Relaxed point defects in Zn4SeS3 (R3m)

Each is one defect in a periodic cell, named by the atoms that it adds and removes. Nearby atoms may have rearranged, and its site needn't be the most stable one. Unless it was free, the lattice is the bulk crystal's, which may come from another functional.

One S vacancy (S20Se7Zn28, charge +2), relaxed in r2SCAN:
55
Lattice="-9.6473 3.3419 0 -1.9295 10.0258 0 -1.9295 -1.114 -12.6125" pbc="T T T"
Zn -7.742 2.242 -12.587
Zn -3.85 2.217 -12.606
Zn -9.697 5.536 -12.603
Zn -5.736 5.533 -12.599
Zn -11.567 8.924 -12.58
Zn -3.848 8.881 -12.574
Zn -7.722 8.983 -12.589
S -7.718 2.231 -10.289
S -3.858 2.235 -10.295
S -9.657 5.56 -10.298
S -5.79 5.571 -10.288
S -11.566 8.906 -10.281
S -7.723 8.915 -10.28
S -3.863 8.905 -10.269
Zn -3.86 0.025 -9.57
Zn -5.783 3.34 -9.556
Zn -7.734 6.673 -9.58
Zn -3.838 6.663 -9.569
Zn -9.649 10.036 -9.553
Zn -9.639 3.332 -9.55
Zn -11.573 6.678 -9.546
S -5.784 3.333 -7.216
S -9.634 3.355 -7.209
S -1.937 3.351 -7.208
S -7.745 6.687 -7.204
S -3.845 6.678 -7.197
S -9.662 10.036 -7.214
S -5.782 10.059 -7.194
Zn -5.789 7.807 -7.005
Zn -5.823 1.109 -6.494
Zn -1.884 1.13 -6.488
Zn -7.685 4.444 -6.495
Zn -3.873 4.434 -6.489
Zn -9.671 7.836 -6.492
Zn -11.565 11.176 -6.488
S -1.899 1.146 -4.135
S -3.844 4.416 -4.138
S -7.755 4.451 -4.144
S -9.673 7.812 -4.143
S -11.567 11.104 -4.138
S -7.7 11.163 -4.143
Zn -7.718 2.22 -3.386
Zn -3.818 2.189 -3.33
Zn -1.97 5.543 -3.328
Zn -9.625 5.626 -3.327
Zn -5.792 4.991 -3.161
Zn -8.211 9.206 -3.146
Zn -3.352 9.2 -3.141
Se -3.876 2.264 -0.916
Se -9.666 5.533 -0.914
Se -5.79 5.6 -0.895
Se -1.905 5.56 -0.916
Se -7.698 8.902 -0.875
Se -3.89 8.898 -0.871
Se -9.651 12.25 -0.937

One S vacancy (S20Se7Zn28), relaxed in r2SCAN:
55
Lattice="-9.6473 3.3419 0 -1.9295 10.0258 0 -1.9295 -1.114 -12.6125" pbc="T T T"
Zn -4.013 8.779 -11.97
S -3.806 2.131 -10.304
S -7.668 2.21 -10.321
S -9.661 5.634 -10.31
S -5.762 5.566 -10.306
S -7.697 8.916 -10.322
S -11.642 9.011 -10.297
Zn -3.96 7.096 -9.796
Zn -5.61 9.83 -9.7
Zn -5.699 3.317 -9.562
Zn -7.675 6.701 -9.558
Zn -11.626 6.758 -9.554
Zn -9.654 9.992 -9.542
Zn -9.246 3.58 -9.422
S -3.852 6.771 -7.364
S -5.743 10.01 -7.311
S -5.771 3.346 -7.223
S -9.646 3.352 -7.2
S -1.923 3.38 -7.221
S -7.701 6.677 -7.208
S -9.62 10.01 -7.208
Zn -5.747 1.106 -6.481
Zn -1.951 1.15 -6.472
Zn -3.851 4.543 -6.532
Zn -5.749 7.812 -6.469
Zn -11.568 11.11 -6.477
Zn -7.685 4.459 -6.417
Zn -9.622 7.782 -6.417
S -3.869 4.477 -4.178
S -1.938 1.103 -4.127
S -7.727 4.435 -4.087
S -9.653 7.745 -4.074
S -5.782 7.814 -4.13
S -11.588 11.128 -4.135
S -7.738 11.141 -4.124
Zn -3.87 2.237 -3.397
Zn -5.787 5.578 -3.389
Zn -1.935 5.557 -3.37
Zn -7.727 8.911 -3.382
Zn -9.654 5.508 -3.262
Zn -3.847 8.908 -3.332
Zn -9.684 12.24 -3.293
Se -3.898 2.206 -0.94
Se -1.94 5.537 -0.923
Se -5.819 5.554 -0.943
Se -7.762 8.878 -0.934
Se -3.836 8.899 -0.868
Se -9.684 5.376 -0.775
Se -9.804 12.292 -0.81
Zn -5.852 3.306 -0.066
Zn -5.809 9.976 -0.05
Zn -1.924 3.305 -0.032
Zn -7.773 6.633 -0.048
Zn -3.887 6.651 -0.021
Zn -9.651 10.037 -0.016

One S vacancy (S20Se7Zn28, charge -2), relaxed in r2SCAN:
55
Lattice="-9.6473 3.3419 0 -1.9295 10.0258 0 -1.9295 -1.114 -12.6125" pbc="T T T"
Zn -9.623 5.576 -12.542
S -3.861 8.909 -10.365
S -7.713 2.228 -10.275
S -3.85 2.249 -10.301
S -5.791 5.593 -10.292
S -11.561 8.921 -10.3
S -7.691 8.89 -10.316
S -9.624 5.595 -10.21
Zn -3.841 0.002 -9.552
Zn -9.658 3.34 -9.532
Zn -5.772 3.359 -9.517
Zn -11.574 6.705 -9.505
Zn -3.849 6.695 -9.538
Zn -9.608 10.011 -9.542
Zn -7.667 6.709 -9.383
S -9.645 3.354 -7.201
S -5.787 3.357 -7.181
S -1.925 3.407 -7.182
S -3.818 6.711 -7.23
S -9.59 10.017 -7.216
S -5.762 10.073 -7.245
S -7.568 6.765 -7.054
Zn -11.524 11.114 -6.45
Zn -5.735 1.114 -6.393
Zn -1.934 1.171 -6.448
Zn -7.716 4.511 -6.407
Zn -3.868 4.524 -6.385
Zn -9.574 7.78 -6.404
Zn -5.371 8.057 -5.871
S -1.999 1.215 -4.126
S -7.768 4.339 -4.089
S -4.066 4.62 -4.07
S -9.721 7.779 -4.088
S -7.642 10.922 -4.082
S -11.545 11.125 -4.133
Zn -4.121 8.808 -3.935
Zn -3.963 2.321 -3.43
Zn -9.676 5.532 -3.401
Zn -2.02 5.559 -3.419
Zn -6.219 6.062 -3.368
Zn -7.417 8.194 -3.364
Zn -9.555 12.102 -3.411
Se -3.916 8.881 -1.152
Se -3.868 2.213 -0.927
Se -9.641 5.568 -0.906
Se -5.81 5.554 -0.878
Se -1.959 5.584 -0.925
Se -7.741 8.882 -0.909
Se -9.65 12.236 -0.932
Zn -5.77 9.965 -0.06
Zn -2.01 9.972 -0.121
Zn -5.786 3.331 0
Zn -1.932 3.35 -0.03
Zn -3.892 6.739 -0.033
Zn -9.647 10.01 -0.023

One S vacancy (S20Se7Zn28, charge -1, atomic moments summing to 0.6 μB), relaxed in r2SCAN:
55
Lattice="-9.6473 3.3419 0 -1.9295 10.0258 0 -1.9295 -1.114 -12.6125" pbc="T T T"
Zn -11.58 8.972 -12.587
Zn -11.346 2.344 -11.83
S -3.797 2.042 -10.286
S -7.689 2.214 -10.326
S -5.794 5.514 -10.295
S -9.704 5.641 -10.317
S -7.746 8.883 -10.295
S -11.717 9.048 -10.267
Zn -9.791 3.281 -9.867
Zn -5.712 3.246 -9.582
Zn -7.73 6.645 -9.57
Zn -11.653 6.759 -9.582
Zn -4.123 7.127 -9.647
Zn -5.558 9.605 -9.633
Zn -9.688 10.014 -9.569
S -9.69 3.313 -7.39
S -3.883 6.737 -7.263
S -5.769 9.995 -7.258
S -5.784 3.325 -7.231
S -1.942 3.352 -7.22
S -7.713 6.677 -7.205
S -9.65 10.021 -7.208
Zn -5.767 1.093 -6.48
Zn -1.913 1.092 -6.501
Zn -7.76 4.416 -6.538
Zn -3.863 4.496 -6.508
Zn -9.647 7.789 -6.453
Zn -11.591 11.162 -6.48
Zn -5.776 7.811 -6.406
S -7.731 4.442 -4.167
S -3.858 4.47 -4.154
S -1.917 1.098 -4.138
S -9.644 7.774 -4.101
S -5.761 7.82 -4.062
S -11.579 11.146 -4.121
S -7.728 11.146 -4.122
Zn -3.845 2.228 -3.401
Zn -5.797 5.563 -3.384
Zn -1.923 5.568 -3.356
Zn -7.718 8.921 -3.356
Zn -7.733 2.241 -3.315
Zn -9.639 5.532 -3.31
Zn -3.814 8.932 -3.233
Se -3.835 2.217 -0.956
Se -1.916 5.548 -0.903
Se -5.791 5.59 -0.935
Se -7.721 8.959 -0.913
Se -9.622 5.457 -0.844
Se -3.681 8.993 -0.763
Se -9.714 12.323 -0.847
Zn -5.765 3.324 -0.043
Zn -1.878 3.302 -0.001
Zn -7.742 6.718 -0.031
Zn -3.852 6.714 -0.013
Zn -5.726 9.998 -0.016

One S vacancy (S20Se7Zn28, charge +1, atomic moments summing to 0.3 μB), relaxed in r2SCAN:
55
Lattice="-9.6473 3.3419 0 -1.9295 10.0258 0 -1.9295 -1.114 -12.6125" pbc="T T T"
Zn -9.655 5.557 -12.6
Zn -11.576 8.909 -12.604
Zn -7.717 8.938 -12.6
Zn -3.854 8.897 -12.606
S -7.718 2.23 -10.301
S -3.856 2.23 -10.291
S -9.652 5.567 -10.287
S -5.793 5.573 -10.291
S -11.578 8.913 -10.286
S -7.717 8.917 -10.282
S -3.863 8.909 -10.286
Zn -7.721 6.685 -9.552
Zn -3.852 0.01 -9.544
Zn -9.641 3.333 -9.549
Zn -5.784 3.34 -9.55
Zn -11.573 6.685 -9.54
Zn -3.86 6.681 -9.546
Zn -9.649 10.031 -9.547
S -9.641 3.343 -7.21
S -5.79 3.34 -7.21
S -1.931 3.347 -7.202
S -7.714 6.691 -7.192
S -3.867 6.684 -7.189
S -9.651 10.029 -7.207
S -5.783 10.033 -7.184
Zn -5.787 7.807 -6.584
Zn -5.798 1.115 -6.472
Zn -1.903 1.12 -6.471
Zn -3.864 4.443 -6.469
Zn -7.704 4.453 -6.474
Zn -9.647 7.809 -6.472
Zn -11.576 11.151 -6.475
S -1.931 1.128 -4.128
S -7.729 4.451 -4.131
S -3.85 4.456 -4.126
S -9.648 7.796 -4.128
S -11.578 11.117 -4.134
S -7.707 11.136 -4.127
Zn -7.721 2.217 -3.374
Zn -3.85 2.218 -3.348
Zn -5.792 5.403 -3.33
Zn -9.633 5.578 -3.347
Zn -1.938 5.561 -3.344
Zn -7.9 9.015 -3.285
Zn -3.667 9.021 -3.295
Se -3.874 2.238 -0.916
Se -9.646 5.557 -0.912
Se -5.791 5.598 -0.936
Se -1.928 5.562 -0.914
Se -7.703 8.904 -0.904
Se -3.882 8.903 -0.914
Se -9.652 12.245 -0.93
Zn -1.924 3.328 0.001
Zn -5.805 3.358 -0.007
Zn -3.842 6.673 0.001

S in place of one Se atom (S49Se15Zn64), relaxed in r2SCAN:
128
Lattice="-15.4357 0 0 -7.7179 -13.3677 0 -7.7179 4.4559 12.6125" pbc="T T T"
S -21.222 -10.02 2.321
S -17.365 -10.025 2.32
S -13.506 -10.027 2.32
S -9.649 -10.026 2.321
S -19.294 -6.681 2.319
S -15.434 -6.684 2.32
S -11.573 -6.686 2.319
S -7.717 -6.673 2.297
S -17.365 -3.344 2.32
S -13.504 -3.346 2.321
S -9.637 -3.348 2.295
S -5.798 -3.345 2.298
S -15.435 0 2.321
S -11.575 0.001 2.321
S -7.721 -0.002 2.319
S -3.863 0 2.321
Zn -17.365 -12.252 3.074
Zn -13.508 -12.254 3.072
Zn -9.647 -12.255 3.074
Zn -21.224 -12.249 3.073
Zn -19.292 -8.907 3.073
Zn -15.434 -8.911 3.072
Zn -11.576 -8.912 3.073
Zn -7.718 -8.9 3.063
Zn -17.362 -5.569 3.073
Zn -13.502 -5.571 3.071
Zn -9.642 -5.567 3.069
Zn -5.79 -5.565 3.067
Zn -15.433 -2.227 3.073
Zn -11.566 -2.232 3.062
Zn -7.718 -2.231 3.069
Zn -3.866 -2.232 3.063
S -23.153 -8.914 5.407
S -19.294 -8.911 5.408
S -15.435 -8.912 5.408
S -11.577 -8.913 5.409
S -21.224 -5.569 5.403
S -17.363 -5.57 5.409
S -13.504 -5.571 5.407
S -9.646 -5.57 5.405
S -19.292 -2.228 5.406
S -15.434 -2.231 5.41
S -11.579 -2.226 5.406
S -7.717 -2.229 5.405
S -17.368 1.115 5.411
S -13.504 1.116 5.41
S -9.648 1.115 5.41
S -5.789 1.114 5.408
Zn -23.153 -11.145 6.174
Zn -19.293 -11.137 6.166
Zn -15.435 -11.139 6.163
Zn -11.578 -11.139 6.165
Zn -21.223 -7.796 6.161
Zn -17.363 -7.797 6.163
Zn -13.505 -7.797 6.163
Zn -9.646 -7.797 6.162
Zn -19.293 -4.455 6.161
Zn -15.432 -4.456 6.165
Zn -11.574 -4.454 6.161
Zn -7.716 -4.455 6.161
Zn -17.358 -1.111 6.173
Zn -13.51 -1.109 6.176
Zn -9.646 -1.113 6.161
Zn -5.787 -1.113 6.161
S -25.084 -7.798 8.499
S -21.226 -7.795 8.497
S -17.366 -7.799 8.499
S -13.507 -7.799 8.499
S -23.154 -4.456 8.497
S -19.296 -4.457 8.498
S -15.435 -4.455 8.501
S -11.575 -4.457 8.498
S -21.226 -1.116 8.498
S -17.358 -1.112 8.515
S -13.516 -1.106 8.519
S -9.646 -1.116 8.497
S -19.294 2.226 8.501
S -15.436 2.218 8.517
S -11.58 2.228 8.502
S -7.719 2.228 8.499
Zn -17.366 -10.025 9.248
Zn -13.506 -10.026 9.247
Zn -23.154 -6.682 9.248
Zn -19.294 -6.683 9.25
Zn -15.436 -6.683 9.248
Zn -11.578 -6.683 9.25
Zn -21.224 -3.342 9.248
Zn -9.646 -3.341 9.249
Zn -7.718 0.001 9.25
Zn -25.082 -10.023 9.251
Zn -21.226 -10.021 9.25
Zn -17.367 -3.342 9.25
Zn -13.502 -3.34 9.25
Zn -19.295 -0.002 9.25
Zn -15.438 0.001 9.326
Zn -11.574 -0.001 9.251
Se -27.015 -6.685 11.699
Se -23.155 -6.683 11.695
Se -19.289 -6.686 11.699
Se -15.432 -6.684 11.693
Se -25.081 -3.338 11.695
Se -21.221 -3.344 11.694
Se -17.347 -3.323 11.698
Se -13.518 -3.322 11.696
Se -23.152 0.004 11.699
Se -19.27 0.001 11.697
S -15.433 0.002 11.69
Se -11.6 0.008 11.696
Se -21.224 3.339 11.693
Se -17.357 3.322 11.698
Se -13.515 3.318 11.697
Se -9.648 3.344 11.693
Zn -23.155 -8.91 12.606
Zn -15.434 -8.911 12.608
Zn -25.084 -5.565 12.608
Zn -21.223 -5.571 12.608
Zn -17.356 -5.559 12.607
Zn -13.511 -5.553 12.608
Zn -23.149 -2.225 12.608
Zn -19.291 -2.23 12.606
Zn -11.575 -2.221 12.606
Zn -15.432 -2.141 12.573
Zn -21.208 1.113 12.608
Zn -17.291 1.073 12.571
Zn -13.577 1.075 12.574
Zn -9.658 1.117 12.606
Zn -19.29 4.448 12.608
Zn -11.585 4.446 12.608

One Zn vacancy (S21Se7Zn27, charge -2), loosely relaxed in r2SCAN:
55
Lattice="-9.6473 3.3419 0 -1.9295 10.0258 0 -1.9295 -1.114 -12.6125" pbc="T T T"
S -7.721 2.238 -10.309
S -3.857 2.21 -10.31
S -9.647 5.57 -10.308
S -5.781 5.579 -10.305
S -11.583 8.912 -10.301
S -7.719 8.917 -10.309
S -3.856 8.915 -10.331
Zn -9.713 3.305 -9.575
Zn -5.775 3.344 -9.591
Zn -11.576 6.676 -9.575
Zn -7.712 6.686 -9.575
Zn -3.852 6.771 -9.572
Zn -9.651 10.032 -9.576
Zn -5.714 9.976 -9.568
S -9.637 3.34 -7.205
S -5.789 3.349 -7.224
S -1.931 3.34 -7.215
S -7.714 6.693 -7.213
S -3.86 6.681 -7.203
S -9.654 10.024 -7.213
S -5.79 10.041 -7.197
Zn -5.792 1.124 -6.453
Zn -3.857 4.455 -6.45
Zn -1.913 1.105 -6.43
Zn -7.712 4.459 -6.435
Zn -9.645 7.796 -6.443
Zn -5.778 7.813 -6.445
Zn -11.583 11.141 -6.424
S -1.931 1.118 -4.109
S -7.717 4.452 -4.114
S -3.861 4.454 -4.118
S -9.645 7.8 -4.112
S -5.788 7.796 -4.111
S -11.583 11.143 -4.102
S -7.723 11.146 -4.121
Zn -3.852 2.216 -3.341
Zn -9.638 5.581 -3.252
Zn -5.799 5.559 -3.339
Zn -1.923 5.58 -3.34
Zn -7.713 8.921 -3.344
Zn -7.706 2.22 -3.243
Zn -3.874 8.912 -3.243
Se -3.876 2.233 -0.906
Se -9.651 5.386 -0.877
Se -5.798 5.595 -0.905
Se -1.925 5.563 -0.91
Se -7.721 8.924 -0.91
Se -3.693 8.993 -0.868
Se -9.805 12.346 -0.867
Zn -5.875 3.305 -0.071
Zn -1.834 3.294 -0.074
Zn -7.824 6.653 -0.068
Zn -3.861 6.778 -0.064
Zn -5.692 9.97 -0.073
Zn -9.637 10.13 -0.066

One Zn vacancy (S21Se7Zn27), loosely relaxed in r2SCAN:
55
Lattice="-9.6473 3.3419 0 -1.9295 10.0258 0 -1.9295 -1.114 -12.6125" pbc="T T T"
Zn -4.001 2.155 -12.536
Zn -11.649 8.834 -12.492
S -7.725 2.25 -10.314
S -3.832 2.199 -10.277
S -9.654 5.564 -10.327
S -5.764 5.565 -10.291
S -7.711 8.912 -10.297
S -3.866 8.917 -10.339
S -11.595 8.962 -10.236
Zn -5.783 3.339 -9.559
Zn -7.712 6.679 -9.581
Zn -9.731 3.3 -9.549
Zn -11.547 6.689 -9.544
Zn -3.895 6.804 -9.506
Zn -5.715 9.952 -9.522
Zn -9.609 10.053 -9.547
S -9.64 3.334 -7.203
S -5.775 3.332 -7.223
S -1.924 3.337 -7.208
S -7.716 6.698 -7.238
S -3.863 6.687 -7.169
S -9.647 10.023 -7.197
S -5.804 10.046 -7.174
Zn -7.703 4.464 -6.535
Zn -3.852 4.455 -6.47
Zn -9.637 7.787 -6.453
Zn -5.788 7.814 -6.459
Zn -5.804 1.125 -6.425
Zn -1.915 1.099 -6.444
Zn -11.576 11.139 -6.431
S -7.665 4.481 -4.209
S -1.924 1.101 -4.103
S -3.848 4.455 -4.127
S -9.635 7.741 -4.093
S -5.804 7.819 -4.122
S -11.574 11.137 -4.088
S -7.757 11.163 -4.063
Zn -3.842 2.225 -3.398
Zn -7.746 2.314 -3.36
Zn -9.582 5.489 -3.367
Zn -5.765 5.593 -3.398
Zn -1.903 5.557 -3.42
Zn -7.729 8.915 -3.38
Zn -3.889 8.888 -3.275
Se -3.941 2.17 -0.925
Se -8.053 2.773 -0.913
Se -9.388 5.015 -0.916
Se -1.891 5.471 -0.934
Se -5.724 5.671 -0.946
Se -7.787 8.954 -0.908
Se -3.716 8.961 -0.888
Zn -7.75 6.632 -0.052
Zn -5.866 3.453 -0.032
Zn -3.803 6.778 -0.002
Zn -5.703 9.905 -0.014

One Zn vacancy (S21Se7Zn27, charge -1, atomic moments summing to 0.7 μB), loosely relaxed in r2SCAN:
55
Lattice="-9.6473 3.3419 0 -1.9295 10.0258 0 -1.9295 -1.114 -12.6125" pbc="T T T"
S -7.724 2.24 -10.294
S -3.852 2.206 -10.29
S -9.65 5.573 -10.307
S -5.782 5.572 -10.293
S -11.584 8.924 -10.289
S -7.716 8.912 -10.297
S -3.853 8.912 -10.343
Zn -9.725 3.308 -9.559
Zn -5.774 3.342 -9.573
Zn -11.572 6.683 -9.56
Zn -7.714 6.683 -9.563
Zn -3.863 6.774 -9.555
Zn -9.643 10.032 -9.561
Zn -5.71 9.967 -9.556
S -9.644 3.335 -7.202
S -5.784 3.346 -7.219
S -1.934 3.337 -7.21
S -7.712 6.693 -7.21
S -3.866 6.682 -7.199
S -9.652 10.022 -7.206
S -5.792 10.037 -7.198
Zn -5.791 1.121 -6.462
Zn -7.714 4.457 -6.472
Zn -3.855 4.457 -6.456
Zn -9.646 7.792 -6.453
Zn -1.917 1.102 -6.438
Zn -5.779 7.813 -6.444
Zn -11.585 11.137 -6.439
S -1.929 1.114 -4.107
S -3.863 4.448 -4.116
S -7.713 4.461 -4.141
S -9.641 7.794 -4.114
S -5.791 7.801 -4.103
S -11.583 11.131 -4.107
S -7.737 11.147 -4.117
Zn -3.853 2.212 -3.365
Zn -5.792 5.563 -3.364
Zn -1.922 5.564 -3.364
Zn -7.715 8.92 -3.357
Zn -7.725 2.242 -3.328
Zn -9.629 5.57 -3.306
Zn -3.869 8.903 -3.268
Se -3.884 2.206 -0.911
Se -9.62 5.374 -0.898
Se -1.922 5.513 -0.912
Se -5.788 5.614 -0.915
Se -7.747 8.959 -0.901
Se -3.679 8.978 -0.878
Se -9.764 12.362 -0.902
Zn -1.866 3.242 -0.01
Zn -5.847 3.359 -0.016
Zn -7.812 6.668 -0.041
Zn -3.851 6.761 -0.029
Zn -5.701 9.951 -0.029
Zn -9.707 10.117 -0.007

One interstitial Se atom (S21Se8Zn28, charge -2), loosely relaxed in r2SCAN:
57
Lattice="-9.6473 3.3419 0 -1.9295 10.0258 0 -1.9295 -1.114 -12.6125" pbc="T T T"
Zn -3.868 2.329 -12.562
Zn -9.643 5.576 -12.57
Zn -11.595 8.981 -12.565
Zn -7.636 2.332 -12.434
S -5.954 5.739 -10.748
S -9.674 5.611 -10.261
S -11.509 8.993 -10.276
S -7.708 8.989 -10.304
S -3.868 8.991 -10.283
S -3.861 2.325 -10.25
S -7.59 2.37 -10.154
Zn -3.94 6.712 -9.814
Zn -7.689 6.73 -9.61
Zn -3.88 0.089 -9.517
Zn -9.588 3.371 -9.535
Zn -11.587 6.768 -9.488
Zn -9.603 10.152 -9.524
Zn -5.538 3.736 -9.295
S -4.62 5.49 -8.096
S -1.941 3.257 -7.165
S -9.561 3.432 -7.21
S -7.753 6.694 -7.241
S -9.647 9.898 -7.185
S -5.829 10.063 -7.197
S -5.929 3.037 -6.956
Zn -1.907 1.037 -6.459
Zn -3.906 4.275 -6.35
Zn -7.636 4.483 -6.427
Zn -9.689 7.692 -6.418
Zn -5.988 7.888 -6.348
Zn -7.778 10.933 -6.27
Zn -11.194 11.343 -6.26
Se -3.756 7.349 -5.918
S -1.897 1.078 -4.14
S -7.727 4.461 -4.079
S -9.724 7.759 -4.085
S -3.866 4.421 -4.027
S -6.103 7.842 -3.935
Zn -3.809 8.733 -3.864
S -7.614 11.084 -3.95
S -11.156 11.209 -3.865
Zn -5.826 5.613 -3.423
Zn -1.933 5.636 -3.387
Zn -3.762 2.197 -3.298
Zn -9.654 5.541 -3.34
Zn -7.916 8.912 -3.163
Zn -7.441 2.333 -3.139
Se -3.851 9.052 -1.188
Se -5.866 5.553 -0.985
Se -9.677 5.637 -0.887
Se -1.93 5.64 -0.927
Se -3.851 2.281 -0.844
Se -7.745 8.95 -0.766
Se -9.581 12.365 -0.722
Zn -3.959 6.838 -0.369
Zn -0.069 0.037 -0.017
Zn -5.71 10.039 -0.024

One interstitial Se atom (S21Se8Zn28), loosely relaxed in r2SCAN:
57
Lattice="-9.6473 3.3419 0 -1.9295 10.0258 0 -1.9295 -1.114 -12.6125" pbc="T T T"
Zn -7.769 2.224 -12.553
Zn -3.846 2.198 -12.563
Zn -9.617 5.604 -12.559
Zn -11.547 2.253 -12.492
Zn -5.773 5.368 -12.525
Zn -7.732 8.954 -12.488
S -9.64 5.566 -10.251
S -11.58 8.933 -10.299
S -7.724 2.224 -10.237
S -3.848 2.206 -10.242
S -5.79 5.5 -10.207
S -7.734 8.927 -10.178
S -3.826 8.93 -10.178
Zn -11.564 6.715 -9.565
Zn -9.616 3.35 -9.471
Zn -5.775 3.288 -9.467
Zn -7.71 6.675 -9.533
Zn -3.866 6.671 -9.539
Zn -9.662 10.029 -9.498
Zn -5.779 10.013 -9.475
S -1.932 3.417 -7.262
S -7.76 6.627 -7.208
S -3.868 6.66 -7.207
S -9.616 10.005 -7.186
S -9.654 3.309 -7.146
S -5.79 3.31 -7.139
S -5.788 9.987 -7.138
Zn -1.931 1.151 -6.585
Zn -5.83 7.72 -6.514
Zn -11.558 11.076 -6.512
Zn -7.723 4.422 -6.412
Zn -3.862 4.445 -6.417
Zn -9.641 7.789 -6.408
Zn -7.704 11.117 -6.392
S -1.938 1.772 -4.394
S -5.953 7.601 -4.189
S -11.442 10.896 -4.193
S -7.791 4.354 -4.083
S -3.924 4.537 -4.084
S -9.516 7.839 -4.079
S -7.704 11.165 -4.062
Zn -3.863 8.218 -3.707
Zn -3.932 2.325 -3.298
Zn -5.898 5.447 -3.323
Zn -1.873 5.384 -3.348
Zn -9.567 5.631 -3.307
Zn -7.635 8.984 -3.298
Zn -9.7 12.19 -3.309
Se -3.869 10.207 -2.609
Se -5.815 5.547 -0.891
Se -1.902 5.521 -0.907
Se -7.676 8.934 -0.871
Se -9.688 12.243 -0.881
Se -3.904 2.269 -0.825
Se -9.6 5.595 -0.836
Se -3.859 8.798 -0.446
Zn -9.636 10.017 -0.004

One interstitial Se atom (S21Se8Zn28, charge +2), loosely relaxed in r2SCAN:
57
Lattice="-9.6473 3.3419 0 -1.9295 10.0258 0 -1.9295 -1.114 -12.6125" pbc="T T T"
Zn -7.732 2.054 -12.551
Zn -11.568 2.256 -12.576
Zn -4.049 2.309 -12.573
Zn -5.584 5.644 -12.573
Zn -7.659 8.833 -12.586
Zn -11.673 9.017 -12.562
Zn -8.729 5.072 -11.958
S -7.714 2.216 -10.276
S -3.871 2.22 -10.312
S -5.76 5.593 -10.287
S -11.569 8.922 -10.298
S -7.728 8.879 -10.305
S -3.847 8.942 -10.292
S -9.585 5.536 -10.025
Zn -11.627 6.709 -9.57
Zn -5.803 10.014 -9.563
Zn -5.774 3.355 -9.545
Zn -3.831 6.714 -9.515
Zn -9.634 10.009 -9.54
Zn -9.634 3.245 -9.406
Zn -7.621 6.727 -9.41
S -1.946 3.343 -7.255
S -5.825 10.02 -7.255
S -5.794 3.367 -7.24
S -3.856 6.694 -7.207
S -9.661 10.024 -7.237
S -9.659 3.321 -7.127
S -7.695 6.701 -7.131
Zn -5.806 1.139 -6.553
Zn -1.979 1.109 -6.555
Zn -7.708 4.452 -6.478
Zn -3.857 4.457 -6.497
Zn -9.666 7.801 -6.533
Zn -5.76 7.82 -6.463
Zn -11.574 11.116 -6.455
S -2.051 1.087 -4.232
S -3.889 4.48 -4.162
S -9.701 7.819 -4.201
S -7.762 11.233 -4.227
S -7.761 4.47 -4.134
S -5.813 7.838 -4.127
S -11.603 11.14 -4.125
Zn -9.768 5.549 -3.689
Zn -7.764 9.018 -3.672
Zn -3.905 2.262 -3.456
Zn -5.829 5.602 -3.492
Zn -7.759 2.242 -3.441
Zn -1.962 5.579 -3.443
Zn -3.87 8.922 -3.442
Se -8.002 6.814 -1.273
Se -10.026 5.522 -1.157
Se -7.803 9.18 -1.142
Se -3.908 2.119 -0.969
Se -5.348 5.32 -0.984
Se -1.85 5.57 -0.976
Se -3.826 8.925 -0.962
Se -9.686 12.312 -0.964

One interstitial Se atom (S21Se8Zn28, charge -1, atomic moments summing to 0.6 μB), loosely relaxed in r2SCAN:
57
Lattice="-9.6473 3.3419 0 -1.9295 10.0258 0 -1.9295 -1.114 -12.6125" pbc="T T T"
Zn -1.947 -1.06 -12.583
Zn -3.861 2.305 -12.564
Zn -9.636 5.574 -12.573
Zn -7.688 8.936 -12.579
Zn -11.592 8.96 -12.611
Zn -7.66 2.294 -12.498
S -5.938 5.646 -10.653
S -9.652 5.612 -10.263
S -11.497 8.964 -10.316
S -7.696 8.974 -10.261
S -3.856 8.975 -10.251
S -7.628 2.334 -10.204
S -3.865 2.321 -10.246
Zn -3.885 6.684 -9.852
Zn -7.678 6.723 -9.56
Zn -3.863 0.085 -9.505
Zn -9.592 3.38 -9.533
Zn -11.576 6.752 -9.507
Zn -9.611 10.129 -9.531
Zn -5.663 3.622 -9.368
S -4.573 5.607 -8.042
S -1.906 3.269 -7.176
S -9.569 3.457 -7.204
S -7.722 6.743 -7.197
S -9.659 9.938 -7.192
S -5.813 10.101 -7.175
S -5.937 3.094 -7.043
Zn -1.897 1.069 -6.426
Zn -3.889 4.188 -6.401
Zn -7.645 4.526 -6.429
Zn -9.678 7.741 -6.41
Zn -5.946 7.966 -6.314
Zn -7.79 10.985 -6.318
Zn -11.239 11.373 -6.316
Se -3.736 7.138 -6.15
S -1.918 1.109 -4.105
S -3.859 4.404 -4.067
S -7.716 4.496 -4.092
S -9.679 7.789 -4.079
S -7.694 11.114 -3.991
S -5.942 7.876 -3.935
S -11.349 11.242 -3.916
Zn -3.826 8.859 -3.509
Zn -5.782 5.602 -3.424
Zn -1.936 5.617 -3.404
Zn -3.827 2.204 -3.298
Zn -9.647 5.566 -3.331
Zn -7.563 2.34 -3.193
Zn -7.829 8.926 -3.199
Se -5.861 5.547 -0.99
Se -3.851 9.021 -1.01
Se -3.847 2.26 -0.851
Se -9.668 5.625 -0.883
Se -1.931 5.615 -0.949
Se -7.732 8.936 -0.798
Se -9.608 12.336 -0.777
Zn -3.943 6.757 -0.289
